Relaxed surfaces of In2GaN3 (Cmc21)

Miller indices refer to the conventional cell with roughly a = 10.3 Å, b = 5.9 Å, c = 5.5 Å. A slab's termination, or an adsorbate's site, needn't be the most stable one. Unless it was free, the lattice is the bulk crystal's, which may come from another functional.

A (310) slab (8 Ga, 16 In and 24 N atoms), relaxed in r2SCAN:
48
Lattice="5.5131 0 0 0 10.2788 0 0 0 24.5216" pbc="T T F"
N 2.182 9.43 7.149
N 2.165 2.701 7.399
In 0.125 2.664 7.548
N 1.918 5.865 7.468
In 0.153 9.409 7.456
Ga 0.127 5.956 7.714
Ga 2.703 4.321 8.229
N 4.669 4.42 8.25
N 4.867 7.601 8.231
In 2.722 7.662 8.169
In 2.732 0.865 8.251
N 4.887 0.865 8.414
N 2.146 4.286 10.162
N 1.947 0.728 10.342
Ga 0 0.825 10.323
In 5.502 4.288 10.32
N 2.15 7.835 10.331
In 5.505 7.768 10.353
N 4.894 2.44 11.203
In 2.726 2.524 11.225
Ga 2.73 9.459 11.212
N 4.695 9.567 11.187
In 2.722 6.005 11.3
N 4.893 6.014 11.431
N 2.136 9.421 13.091
In 5.479 9.429 13.222
In 5.482 2.632 13.296
N 2.138 2.715 13.318
N 1.938 5.867 13.335
Ga 5.486 5.975 13.309
In 2.745 0.867 14.202
Ga 2.757 4.33 14.199
N 4.704 4.427 14.179
N 4.906 7.599 14.191
In 2.749 7.666 14.169
N 4.902 0.87 14.36
N 2.13 4.291 16.108
N 1.912 0.735 16.272
Ga 5.46 0.834 16.293
In 5.489 4.29 16.27
N 2.111 7.833 16.291
In 5.478 7.772 16.353
Ga 2.883 9.478 16.807
In 2.881 2.492 16.974
N 4.921 2.455 17.123
In 2.91 6.026 17.066
N 4.675 9.57 17.053
N 4.939 6.004 17.372

A (010) slab (8 Ga, 16 In and 24 N atoms), relaxed in r2SCAN:
48
Lattice="5.5131 0 0 0 10.2884 0 0 0 24.5343" pbc="T T F"
N 4.696 0 7.218
N 4.92 3.555 7.399
N 4.92 6.733 7.399
Ga 2.935 0 7.648
In 2.883 3.457 7.57
In 2.883 6.831 7.57
N 2.115 1.596 8.247
In 5.484 1.687 8.18
In 5.484 8.601 8.18
N 2.115 8.693 8.247
Ga 5.469 5.144 8.283
N 1.925 5.144 8.455
N 4.697 5.144 10.146
N 4.903 1.593 10.345
Ga 2.749 5.144 10.294
N 4.903 8.696 10.345
In 2.746 1.68 10.377
In 2.746 8.609 10.377
In 5.477 3.464 11.223
N 2.132 3.555 11.212
N 2.132 6.733 11.212
In 5.477 6.824 11.223
Ga 5.482 0 11.286
N 1.934 0 11.439
N 4.691 0 13.095
Ga 2.726 0 13.248
In 2.721 3.464 13.311
N 4.889 3.555 13.322
N 4.889 6.733 13.322
In 2.721 6.824 13.311
N 2.147 1.593 14.189
In 5.502 1.68 14.157
Ga 5.506 5.144 14.24
In 5.502 8.609 14.157
N 2.147 8.696 14.189
N 1.94 5.144 14.389
N 4.681 5.144 16.079
N 4.872 1.596 16.287
Ga 2.713 5.144 16.251
N 4.872 8.693 16.287
In 2.727 1.687 16.355
In 2.727 8.601 16.355
Ga 0.179 0 16.886
In 0.127 3.457 16.964
In 0.127 6.831 16.964
N 2.164 3.555 17.136
N 2.164 6.733 17.136
N 1.939 0 17.316

A (100) slab (4 Ga, 8 In and 12 N atoms), relaxed in r2SCAN with the first 8 atoms held:
24
Lattice="5.5131 0 0 0 5.9326 0 0 0 23.037" pbc="T T F"
In 5.506 1.017 10.639
In 2.749 4.915 10.639
N 2.16 1.06 10.723
N 4.917 4.873 10.723
Ga 2.755 2.017 12.314
N 4.716 2.131 12.314
N 1.959 3.802 12.314
Ga 5.512 3.915 12.314
N 1.91 0.842 7.204
N 4.666 5.091 7.204
Ga 0.097 0.725 7.447
Ga 2.853 5.208 7.447
N 4.89 1.915 8.753
In 2.737 1.976 8.796
N 2.134 4.017 8.753
In 5.494 3.957 8.796
N 2.154 1.053 13.92
N 4.91 4.879 13.92
In 5.506 1.008 14.019
In 2.749 4.924 14.019
In 2.883 2.109 15.653
In 0.126 3.823 15.653
N 4.927 1.871 15.895
N 2.171 4.061 15.895

A (110) slab (4 Ga, 8 In and 12 N atoms), relaxed in r2SCAN:
24
Lattice="5.5131 0 0 0 5.9382 0 0 0 23.1712" pbc="T T F"
N 4.665 5.526 7.203
N 2.142 3.566 7.275
In 0.089 3.691 7.415
Ga 2.886 5.241 7.566
N 2.123 0.425 8.907
In 5.482 0.51 8.94
In 2.737 2.474 9.008
N 4.897 2.558 9.12
N 4.898 5.313 10.72
Ga 5.497 3.457 10.772
In 2.731 5.386 10.767
N 1.946 3.376 10.853
N 4.703 2.573 12.318
In 5.487 0.564 12.404
Ga 2.741 2.492 12.399
N 2.142 0.636 12.451
N 2.14 3.391 14.051
In 5.494 3.475 14.163
In 2.726 5.439 14.232
N 4.879 5.524 14.264
Ga 0.13 0.708 15.606
In 2.846 2.259 15.756
N 4.899 2.384 15.897
N 1.908 0.423 15.968
